Relaxed structures: P4/mmm Sr2Nb5O9(001) on P6/mmm NbB2(10-11)

6 cells of Sr2Nb5O9(001) on 8 of NbB2(10-11), with [100] along [10-1-2]; the film is strained by +3.1% and −0.2% in the plane and −0.7% along its normal. The learned potential PET-MAD placed the film on the substrate, for up to three pairs of terminations. DFT then relaxed up to 6 Å on each side of the interface, with the rest of the substrate held and the rest of the film rigid, and the same atoms of each slab alone.

The interface (96 B, 78 Nb, 54 O and 12 Sr atoms), relaxed in r2SCAN+rVV10:
240
Lattice="0 8.5368 0 -12.393 0 0 0 0 38.4" pbc="T T F"
B -12.391 1.913 7.576
B -9.293 1.913 7.576
B -6.195 1.913 7.576
B -3.097 1.913 7.576
B -10.842 6.182 7.576
B -7.744 6.182 7.576
B -4.646 6.182 7.576
B -1.548 6.182 7.576
Nb -10.842 0.122 7.966
Nb -7.744 0.122 7.966
Nb -4.645 0.122 7.966
Nb -1.547 0.122 7.966
B -10.843 2.544 7.983
B -7.745 2.544 7.983
B -4.646 2.544 7.983
B -1.548 2.544 7.983
Nb -12.391 4.39 7.966
Nb -9.293 4.39 7.966
Nb -6.195 4.39 7.966
Nb -3.096 4.39 7.966
B -9.294 6.812 7.983
B -6.196 6.812 7.983
B -3.097 6.812 7.983
B 0.001 6.812 7.983
B -10.843 3.641 9.605
B -7.745 3.641 9.605
B -4.646 3.641 9.605
B -1.548 3.641 9.605
B -9.294 7.91 9.605
B -6.196 7.91 9.605
B -3.097 7.91 9.605
B 0.001 7.91 9.605
Nb -12.392 1.806 9.969
Nb -9.293 1.806 9.969
Nb -6.195 1.806 9.969
Nb -3.097 1.806 9.969
Nb -10.843 6.074 9.969
Nb -7.744 6.074 9.969
Nb -4.646 6.074 9.969
Nb -1.548 6.074 9.969
B -9.295 4.215 10.298
B -6.196 4.215 10.298
B -3.098 4.215 10.298
B 0 4.215 10.298
B -10.844 8.483 10.298
B -7.745 8.483 10.298
B -4.647 8.483 10.298
B -1.549 8.483 10.298
B -10.844 1.079 11.695
B -7.746 1.079 11.695
B -4.647 1.079 11.695
B -1.549 1.079 11.695
B -9.295 5.347 11.695
B -6.197 5.347 11.695
B -3.098 5.347 11.695
B 0 5.347 11.695
Nb -10.843 3.492 12.043
Nb -7.745 3.492 12.043
Nb -4.647 3.492 12.043
Nb -1.548 3.492 12.043
Nb -9.294 7.761 12.043
Nb -6.196 7.761 12.043
Nb -3.098 7.761 12.043
Nb 0.001 7.761 12.043
B -9.295 1.624 12.393
B -6.197 1.624 12.393
B -3.098 1.624 12.393
B 0 1.624 12.393
B -10.844 5.892 12.393
B -7.746 5.892 12.393
B -4.647 5.892 12.393
B -1.549 5.892 12.393
B -9.295 2.748 13.784
B -6.197 2.748 13.784
B -3.098 2.748 13.784
B 0 2.748 13.784
B -10.844 7.016 13.784
B -7.746 7.016 13.784
B -4.647 7.016 13.784
B -1.549 7.016 13.784
Nb -10.842 0.913 14.129
Nb -7.747 0.899 14.134
Nb -4.65 0.916 14.123
Nb -1.548 0.91 14.128
Nb -9.299 5.184 14.122
Nb -6.191 5.185 14.121
Nb -3.095 5.172 14.14
Nb -0.003 5.175 14.142
B -10.843 3.316 14.486
B -7.746 3.319 14.484
B -4.649 3.315 14.482
B -1.547 3.311 14.486
B -9.3 7.582 14.482
B -6.192 7.584 14.479
B -3.096 7.587 14.488
B -0.002 7.586 14.488
B -9.303 0.196 15.869
B -6.189 0.193 15.868
B -3.095 0.195 15.904
B -0.002 0.193 15.902
B -10.842 4.46 15.888
B -7.747 4.463 15.9
B -4.65 4.459 15.88
B -1.546 4.47 15.875
Nb -12.388 2.613 16.212
Nb -9.278 2.624 16.215
Nb -6.212 2.624 16.209
Nb -3.098 2.617 16.208
Nb -10.853 6.883 16.209
Nb -7.746 6.889 16.199
Nb -4.636 6.886 16.206
Nb -1.553 6.896 16.24
B -10.849 0.767 16.591
B -7.745 0.765 16.556
B -4.641 0.766 16.586
B -1.549 0.751 16.606
B -9.29 5.024 16.589
B -6.203 5.029 16.583
B -3.097 5.035 16.579
B 0.001 5.035 16.591
B -7.745 1.901 17.988
B -1.55 1.887 18.049
B -9.291 6.164 18.037
B -3.087 6.17 18.045
B -10.823 1.911 18.128
B -4.663 1.906 18.105
B -6.196 6.166 18.052
B -0.02 6.176 18.093
Nb -9.278 0.086 18.174
Nb -6.214 0.086 18.179
Nb -1.553 4.336 18.178
Nb -4.627 4.351 18.215
Nb -12.362 0.076 18.331
Nb -10.87 4.352 18.251
Nb -3.125 0.066 18.351
Nb -7.739 4.325 18.357
B -3.092 2.494 18.535
B -0.013 2.498 18.542
B -10.822 6.766 18.539
B -7.746 6.758 18.521
B -4.658 6.763 18.536
B -9.263 2.506 18.573
B -6.217 2.499 18.559
B -1.563 6.799 18.61
Nb -7.681 2.184 20.422
Nb -11.818 6.482 20.548
Nb -3.499 6.468 20.475
O -11.937 0.101 20.737
O -3.436 0.099 20.731
O -7.684 4.365 20.718
Nb -11.817 2.265 20.785
Nb -3.53 2.28 20.818
O -11.677 4.38 20.803
O -3.628 4.388 20.836
Nb -7.665 6.556 20.836
O -7.649 0.124 20.861
O -9.733 2.143 20.948
O -5.618 2.18 20.936
O -1.482 2.316 20.882
O -9.737 6.541 20.894
O -5.579 6.516 20.91
O -1.469 6.351 20.999
Nb -11.806 0.092 22.828
Nb -3.535 0.103 22.821
Nb -7.669 4.39 22.812
Nb -7.667 0.046 22.92
O -9.738 0.096 22.898
O -5.599 0.097 22.898
O -1.474 0.088 22.891
Nb -9.732 2.236 22.917
Nb -5.601 2.237 22.907
Nb -1.474 2.228 22.883
Nb -11.792 4.337 22.88
Nb -3.546 4.329 22.903
O -9.728 4.365 22.891
O -5.61 4.368 22.896
O -1.472 4.365 22.922
Nb -9.722 6.502 22.883
Nb -5.615 6.505 22.891
Nb -1.476 6.502 22.962
Nb -11.794 2.225 24.844
Nb -3.545 2.223 24.846
Nb -7.67 6.49 24.846
Nb -7.671 2.236 24.855
Nb -11.803 6.5 24.852
Nb -3.538 6.503 24.856
O -11.804 0.092 25.002
O -3.536 0.091 25.001
O -1.472 2.227 25.038
O -11.786 4.363 25.035
O -7.67 4.358 24.997
O -9.736 6.493 25.047
O -7.667 0.095 25.062
O -9.732 2.216 25.072
O -5.607 2.218 25.066
O -3.548 4.364 25.051
O -5.604 6.491 25.055
O -1.473 6.489 25.102
Sr -9.726 0.104 26.701
Sr -5.595 0.104 26.701
Sr -1.464 0.104 26.701
Sr -9.726 4.372 26.701
Sr -5.595 4.372 26.701
Sr -1.464 4.372 26.701
O -11.807 2.22 26.949
O -7.676 2.22 26.949
O -3.545 2.22 26.949
O -11.807 6.489 26.949
O -7.676 6.489 26.949
O -3.545 6.489 26.949
O -11.784 0.095 28.898
O -7.653 0.095 28.898
O -3.522 0.095 28.898
Nb -11.788 2.238 28.899
O -9.73 2.241 28.898
Nb -7.657 2.238 28.899
O -5.6 2.241 28.898
Nb -3.526 2.238 28.899
O -1.468 2.241 28.898
O -11.784 4.364 28.898
O -7.653 4.364 28.898
O -3.522 4.364 28.898
Nb -11.788 6.506 28.899
O -9.73 6.51 28.898
Nb -7.657 6.506 28.899
O -5.6 6.51 28.898
Nb -3.526 6.506 28.899
O -1.468 6.51 28.898
Sr -9.699 0.116 30.452
Sr -5.568 0.116 30.452
Sr -1.437 0.116 30.452
Sr -9.699 4.385 30.452
Sr -5.568 4.385 30.452
Sr -1.437 4.385 30.452
O -11.833 2.198 30.828
O -7.702 2.198 30.828
O -3.571 2.198 30.828
O -11.833 6.467 30.828
O -7.702 6.467 30.828
O -3.571 6.467 30.828

The strained slab of P4/mmm Sr2Nb5O9(001) alone (30 Nb, 54 O and 12 Sr atoms), relaxed in r2SCAN+rVV10:
96
Lattice="0 8.5368 0 -12.393 0 0 0 0 23.04" pbc="T T F"
O -9.737 2.131 6.532
O -5.605 2.131 6.532
O -1.475 2.13 6.532
O -9.737 6.399 6.532
O -5.606 6.399 6.533
O -1.475 6.399 6.532
Nb -11.801 2.128 6.641
Nb -7.671 2.128 6.642
Nb -3.54 2.128 6.641
O -11.802 4.262 6.551
O -7.671 4.262 6.551
O -3.539 4.262 6.551
Nb -11.802 6.396 6.641
Nb -7.671 6.396 6.641
Nb -3.539 6.396 6.642
O -11.802 8.531 6.551
O -7.67 8.53 6.551
O -3.539 8.531 6.551
Nb -11.802 0 8.575
Nb -3.539 0 8.575
Nb -9.737 2.128 8.581
Nb -5.605 2.128 8.581
Nb -1.474 2.128 8.581
Nb -11.802 4.268 8.575
Nb -7.671 4.269 8.575
Nb -3.539 4.267 8.575
Nb -9.736 6.397 8.581
Nb -5.606 6.397 8.582
Nb -1.474 6.397 8.581
Nb -7.671 8.536 8.575
O -9.737 4.263 8.66
O -5.605 4.263 8.66
O -1.474 4.263 8.659
O -9.736 8.531 8.66
O -5.605 8.531 8.66
O -1.474 8.531 8.659
Nb -11.803 2.127 10.577
Nb -7.672 2.127 10.576
Nb -3.541 2.127 10.577
Nb -11.803 6.395 10.576
Nb -7.672 6.395 10.576
Nb -3.541 6.396 10.576
O -9.738 2.13 10.741
O -5.606 2.13 10.741
O -1.476 2.13 10.741
O -9.738 6.398 10.742
O -5.607 6.398 10.741
O -1.475 6.398 10.741
O -11.801 4.262 10.75
O -7.67 4.262 10.75
O -3.539 4.262 10.75
O -11.801 8.53 10.75
O -7.67 8.53 10.75
O -3.539 8.53 10.75
Sr -9.729 0.003 12.407
Sr -5.598 0.003 12.407
Sr -1.468 0.003 12.407
Sr -9.729 4.272 12.407
Sr -5.598 4.272 12.407
Sr -1.468 4.272 12.407
O -11.81 2.12 12.655
O -7.679 2.12 12.655
O -3.548 2.12 12.655
O -11.81 6.388 12.655
O -7.679 6.388 12.655
O -3.548 6.388 12.655
Nb -11.791 2.138 14.605
O -9.734 2.141 14.604
Nb -7.66 2.138 14.605
O -5.603 2.141 14.604
Nb -3.529 2.138 14.605
O -1.472 2.141 14.604
O -11.787 4.263 14.604
O -7.656 4.263 14.604
O -3.525 4.263 14.604
Nb -11.791 6.406 14.605
O -9.734 6.409 14.604
Nb -7.66 6.406 14.605
O -5.603 6.409 14.604
Nb -3.529 6.406 14.605
O -1.472 6.409 14.604
O -11.787 8.532 14.604
O -7.656 8.532 14.604
O -3.525 8.532 14.604
Sr -9.703 0.016 16.158
Sr -5.572 0.016 16.158
Sr -1.44 0.016 16.158
Sr -9.703 4.284 16.158
Sr -5.572 4.284 16.158
Sr -1.44 4.284 16.158
O -11.837 2.098 16.534
O -7.706 2.098 16.534
O -3.575 2.098 16.534
O -11.837 6.366 16.534
O -7.706 6.366 16.534
O -3.575 6.366 16.534

The interface (96 B, 78 Nb, 54 O and 12 Sr atoms), relaxed in r2SCAN+rVV10:
240
Lattice="0 8.5368 0 -12.393 0 0 0 0 38.4" pbc="T T F"
B -12.391 1.913 7.67
B -9.293 1.913 7.67
B -6.195 1.913 7.67
B -3.097 1.913 7.67
B -10.842 6.182 7.67
B -7.744 6.182 7.67
B -4.646 6.182 7.67
B -1.548 6.182 7.67
Nb -10.842 0.122 8.06
Nb -7.744 0.122 8.06
Nb -4.645 0.122 8.06
Nb -1.547 0.122 8.06
B -10.843 2.544 8.077
B -7.745 2.544 8.077
B -4.646 2.544 8.077
B -1.548 2.544 8.077
Nb -12.391 4.39 8.06
Nb -9.293 4.39 8.06
Nb -6.195 4.39 8.06
Nb -3.096 4.39 8.06
B -9.294 6.812 8.077
B -6.196 6.812 8.077
B -3.097 6.812 8.077
B 0.001 6.812 8.077
B -10.843 3.641 9.699
B -7.745 3.641 9.699
B -4.646 3.641 9.699
B -1.548 3.641 9.699
B -9.294 7.91 9.699
B -6.196 7.91 9.699
B -3.097 7.91 9.699
B 0.001 7.91 9.699
Nb -12.392 1.806 10.063
Nb -9.293 1.806 10.063
Nb -6.195 1.806 10.063
Nb -3.097 1.806 10.063
Nb -10.843 6.074 10.063
Nb -7.744 6.074 10.063
Nb -4.646 6.074 10.063
Nb -1.548 6.074 10.063
B -9.295 4.215 10.391
B -6.196 4.215 10.391
B -3.098 4.215 10.391
B 0 4.215 10.391
B -10.844 8.483 10.391
B -7.745 8.483 10.391
B -4.647 8.483 10.391
B -1.549 8.483 10.391
B -10.844 1.079 11.789
B -7.746 1.079 11.789
B -4.647 1.079 11.789
B -1.549 1.079 11.789
B -9.295 5.347 11.789
B -6.197 5.347 11.789
B -3.098 5.347 11.789
B 0 5.347 11.789
Nb -10.843 3.492 12.137
Nb -7.745 3.492 12.137
Nb -4.647 3.492 12.137
Nb -1.548 3.492 12.137
Nb -9.294 7.761 12.137
Nb -6.196 7.761 12.137
Nb -3.098 7.761 12.137
Nb 0.001 7.761 12.137
B -9.295 1.624 12.487
B -6.197 1.624 12.487
B -3.098 1.624 12.487
B 0 1.624 12.487
B -10.844 5.892 12.487
B -7.746 5.892 12.487
B -4.647 5.892 12.487
B -1.549 5.892 12.487
B -9.295 2.748 13.878
B -6.197 2.748 13.878
B -3.098 2.748 13.878
B 0 2.748 13.878
B -10.844 7.016 13.878
B -7.746 7.016 13.878
B -4.647 7.016 13.878
B -1.549 7.016 13.878
Nb -10.843 0.901 14.229
Nb -7.749 0.903 14.221
Nb -4.647 0.903 14.221
Nb -1.546 0.908 14.223
Nb -9.298 5.176 14.223
Nb -6.197 5.171 14.221
Nb -3.095 5.171 14.221
Nb -0.001 5.169 14.229
B -10.844 3.315 14.586
B -7.746 3.311 14.583
B -4.648 3.317 14.582
B -1.547 3.316 14.588
B -9.297 7.584 14.588
B -6.196 7.586 14.582
B -3.098 7.579 14.583
B 0 7.583 14.586
B -12.391 0.193 15.986
B -9.297 0.183 16.004
B -6.199 0.186 15.986
B -3.099 0.193 15.975
B -10.845 4.461 15.986
B -7.745 4.461 15.975
B -4.644 4.455 15.986
B -1.546 4.452 16.004
Nb -12.383 2.624 16.315
Nb -9.302 2.595 16.306
Nb -6.196 2.603 16.296
Nb -3.1 2.633 16.301
Nb -10.854 6.893 16.315
Nb -7.744 6.902 16.301
Nb -4.648 6.872 16.296
Nb -1.542 6.863 16.306
B -10.841 0.765 16.706
B -7.75 0.753 16.703
B -4.663 0.778 16.661
B -1.54 0.781 16.654
B -9.303 5.049 16.654
B -6.181 5.046 16.661
B -3.094 5.021 16.703
B -0.003 5.033 16.706
Nb -3.097 0.066 18.232
B -10.843 1.9 18.247
B -7.742 1.895 18.217
Nb -7.746 4.335 18.232
B -3.102 6.164 18.217
B -0.001 6.168 18.247
B -4.651 1.9 18.251
B -1.554 1.907 18.253
B -9.29 6.176 18.253
B -6.194 6.168 18.251
Nb -6.156 0.074 18.409
Nb -0.064 0.077 18.369
Nb -10.78 4.346 18.369
Nb -4.688 4.343 18.409
Nb -9.308 0.077 18.45
Nb -1.536 4.346 18.45
B -6.203 2.521 18.627
B -3.101 2.502 18.582
B -0.002 2.526 18.605
B -10.842 6.794 18.605
B -7.743 6.77 18.581
B -4.641 6.79 18.627
B -9.28 2.511 18.659
B -1.564 6.779 18.659
O -9.391 0.085 20.802
O -5.872 0.076 20.758
O -0.714 0.098 20.809
O -4.974 4.344 20.758
O -10.132 4.367 20.808
O -1.454 4.354 20.802
Sr -7.547 1.996 21.047
Sr -3.3 6.265 21.047
Sr -11.519 2.116 21.094
Sr -3.367 2.325 21.142
Sr -11.722 6.383 21.094
Sr -7.482 6.595 21.142
O -3.333 0.049 22.405
O -7.514 4.318 22.405
Nb -5.413 0.046 22.645
Nb -1.269 0.051 22.641
Nb -9.578 4.319 22.641
Nb -5.434 4.315 22.645
Nb -9.552 0.016 22.746
O -9.541 2.201 22.738
O -5.441 2.192 22.681
O -1.285 2.193 22.724
Nb -1.296 4.284 22.746
O -9.563 6.462 22.725
O -5.407 6.46 22.68
O -1.306 6.469 22.738
O -11.555 0.036 22.897
O -7.482 0.025 22.913
O -11.684 4.303 22.897
O -3.364 4.294 22.913
O -5.284 0.065 24.584
O -1.371 0.077 24.59
O -9.476 4.346 24.59
O -5.563 4.334 24.584
O -9.513 0.064 24.665
O -1.333 4.332 24.665
Sr -11.613 2.181 24.823
Sr -7.5 2.174 24.822
Sr -11.624 6.449 24.822
Sr -3.344 6.443 24.823
Sr -3.351 2.196 24.859
Sr -7.493 6.464 24.859
O -11.621 0.059 26.523
O -7.49 0.059 26.523
O -3.359 0.059 26.523
O -9.553 2.192 26.525
O -5.422 2.192 26.525
O -1.291 2.192 26.525
O -11.621 4.327 26.523
O -7.49 4.327 26.523
O -3.359 4.327 26.523
O -9.553 6.46 26.525
O -5.422 6.46 26.525
O -1.291 6.46 26.525
Nb -9.553 0.06 26.685
Nb -5.422 0.06 26.685
Nb -1.291 0.06 26.685
Nb -9.553 4.328 26.685
Nb -5.422 4.328 26.685
Nb -1.291 4.328 26.685
O -11.618 2.192 28.593
O -7.487 2.192 28.593
O -3.356 2.192 28.593
O -11.618 6.46 28.593
O -7.487 6.46 28.593
O -3.356 6.46 28.593
Nb -11.62 0.058 28.702
Nb -7.489 0.058 28.702
Nb -3.357 0.058 28.702
Nb -9.551 2.182 28.713
Nb -5.42 2.182 28.713
Nb -1.289 2.182 28.713
Nb -11.62 4.326 28.702
Nb -7.489 4.326 28.702
Nb -3.357 4.326 28.702
Nb -9.551 6.45 28.713
Nb -5.42 6.45 28.713
Nb -1.289 6.45 28.713
Nb -9.549 0.067 30.633
Nb -5.418 0.067 30.633
Nb -1.287 0.067 30.633
Nb -9.549 4.336 30.633
Nb -5.418 4.336 30.633
Nb -1.287 4.336 30.633
O -9.555 2.193 30.745
O -5.424 2.193 30.745
O -1.293 2.193 30.745
O -9.555 6.461 30.745
O -5.424 6.461 30.745
O -1.293 6.461 30.745
O -11.62 0.056 30.762
O -7.489 0.056 30.762
O -3.357 0.056 30.762
O -11.62 4.325 30.762
O -7.489 4.325 30.762
O -3.357 4.325 30.762

The strained slab of P4/mmm Sr2Nb5O9(001) alone (30 Nb, 54 O and 12 Sr atoms), relaxed in r2SCAN+rVV10:
96
Lattice="0 8.5368 0 -12.393 0 0 0 0 23.04" pbc="T T F"
O -5.17 0.27 6.546
O -1.541 0.276 6.546
O -5.398 3.925 6.542
O -1.317 3.923 6.542
O -9.552 4.743 6.529
O -9.553 8.172 6.525
Sr -11.883 2.243 6.868
Sr -7.227 2.245 6.868
Sr -3.357 2.209 6.855
Sr -11.388 6.473 6.887
Sr -7.718 6.473 6.888
Sr -3.359 6.743 6.853
O -9.554 2.215 8.147
O -5.486 6.463 8.243
O -1.23 6.464 8.241
O -11.634 0.142 8.335
O -7.472 0.144 8.334
Nb -9.554 0.151 8.391
O -11.624 4.308 8.397
Nb -9.554 4.283 8.414
O -7.483 4.307 8.398
Nb -5.398 4.406 8.412
Nb -1.316 4.406 8.411
O -3.357 4.491 8.408
Nb -5.426 0.083 8.462
Nb -1.288 0.082 8.462
O -5.359 2.165 8.646
O -1.355 2.166 8.648
O -3.357 8.51 8.633
O -9.553 6.461 8.689
O -9.553 0.211 10.329
O -9.554 4.168 10.351
O -5.425 4.41 10.352
O -1.288 4.412 10.352
O -5.505 8.447 10.383
O -1.208 8.446 10.383
Sr -3.355 2.191 10.603
Sr -11.604 6.443 10.64
Sr -7.5 6.443 10.64
Sr -11.633 2.189 10.661
Sr -7.471 2.19 10.661
Sr -3.355 6.464 10.669
O -11.619 0.039 12.281
O -7.488 0.039 12.281
O -3.357 0.039 12.281
O -9.551 2.172 12.283
O -5.42 2.172 12.283
O -1.289 2.172 12.283
O -11.619 4.307 12.281
O -7.488 4.307 12.281
O -3.357 4.307 12.281
O -9.551 6.441 12.283
O -5.42 6.441 12.283
O -1.289 6.441 12.283
Nb -9.552 0.04 12.443
Nb -5.42 0.04 12.443
Nb -1.29 0.04 12.443
Nb -9.552 4.309 12.443
Nb -5.42 4.309 12.443
Nb -1.29 4.309 12.443
O -11.617 2.172 14.351
O -7.486 2.172 14.351
O -3.355 2.172 14.351
O -11.617 6.44 14.351
O -7.486 6.44 14.351
O -3.355 6.44 14.351
Nb -11.618 0.038 14.459
Nb -7.487 0.038 14.459
Nb -3.356 0.038 14.459
Nb -9.55 2.162 14.471
Nb -5.419 2.162 14.471
Nb -1.288 2.162 14.471
Nb -11.618 4.306 14.459
Nb -7.487 4.306 14.459
Nb -3.356 4.306 14.459
Nb -9.55 6.431 14.471
Nb -5.419 6.431 14.471
Nb -1.288 6.431 14.471
Nb -9.548 0.048 16.391
Nb -5.417 0.048 16.391
Nb -1.286 0.048 16.391
Nb -9.548 4.316 16.391
Nb -5.417 4.316 16.391
Nb -1.286 4.316 16.391
O -11.618 0.037 16.52
O -7.487 0.037 16.52
O -3.356 0.037 16.52
O -9.554 2.173 16.503
O -5.423 2.173 16.503
O -1.292 2.173 16.503
O -11.618 4.305 16.52
O -7.487 4.305 16.52
O -3.356 4.305 16.52
O -9.554 6.441 16.503
O -5.423 6.441 16.503
O -1.292 6.441 16.503
